Relaxed structures: LaFe12

In LaFe12, every Fe atom was replaced by Cr, Mn, Co or Ru. Each began in the structure of LaFe12, and the atoms and the lattice relaxed within its symmetry.

LaFe12 (I4/mmm), spin-polarized, relaxed in PBEsol:
{"group": "I4/mmm", "cell": {"a": 8.406, "c": 4.576}, "sites": [["Fe", "8f", 0.25, 0.25, 0.25], ["Fe", "8i", 0, 0.362, 0], ["Fe", "8j", 0, 0.2341, 0.5], ["La", "2a", 0, 0, 0]]}

LaCr12 (I4/mmm), relaxed in PBEsol:
{"group": "I4/mmm", "cell": {"a": 8.598, "c": 4.57}, "sites": [["Cr", "8f", 0.25, 0.25, 0.25], ["Cr", "8i", 0, 0.3706, 0], ["Cr", "8j", 0, 0.2347, 0.5], ["La", "2a", 0, 0, 0]]}

LaMn12 (I4/mmm), spin-polarized, relaxed in r2SCAN (doubtful):
{"group": "I4/mmm", "cell": {"a": 9.071, "c": 5.154}, "sites": [["La", "2a", 0, 0, 0], ["Mn", "8f", 0.25, 0.25, 0.25], ["Mn", "8i", 0, 0.3571, 0], ["Mn", "8j", 0, 0.225, 0.5]]}

LaCo12 (I4/mmm), spin-polarized, relaxed in PBEsol:
{"group": "I4/mmm", "cell": {"a": 8.239, "c": 4.6}, "sites": [["Co", "8f", 0.25, 0.25, 0.25], ["Co", "8i", 0, 0.3595, 0], ["Co", "8j", 0, 0.234, 0.5], ["La", "2a", 0, 0, 0]]}

LaRu12 (I4/mmm), relaxed in PBEsol:
{"group": "I4/mmm", "cell": {"a": 8.832, "c": 4.998}, "sites": [["La", "2a", 0, 0, 0], ["Ru", "8f", 0.25, 0.25, 0.25], ["Ru", "8i", 0, 0.3579, 0], ["Ru", "8j", 0, 0.2213, 0.5]]}

LaRu12 (I4/mmm), held on the lattice of LaFe12, relaxed in r2SCAN:
{"group": "I4/mmm", "cell": {"a": 8.653, "c": 4.754}, "sites": [["La", "2a", 0, 0, 0], ["Ru", "8f", 0.25, 0.25, 0.25], ["Ru", "8i", 0, 0.3591, 0], ["Ru", "8j", 0, 0.2151, 0.5]]}

LaRu12 (I4/mmm), held on the lattice of LaFe12, relaxed in PBEsol:
{"group": "I4/mmm", "cell": {"a": 8.406, "c": 4.576}, "sites": [["La", "2a", 0, 0, 0], ["Ru", "8f", 0.25, 0.25, 0.25], ["Ru", "8i", 0, 0.3583, 0], ["Ru", "8j", 0, 0.2118, 0.5]]}
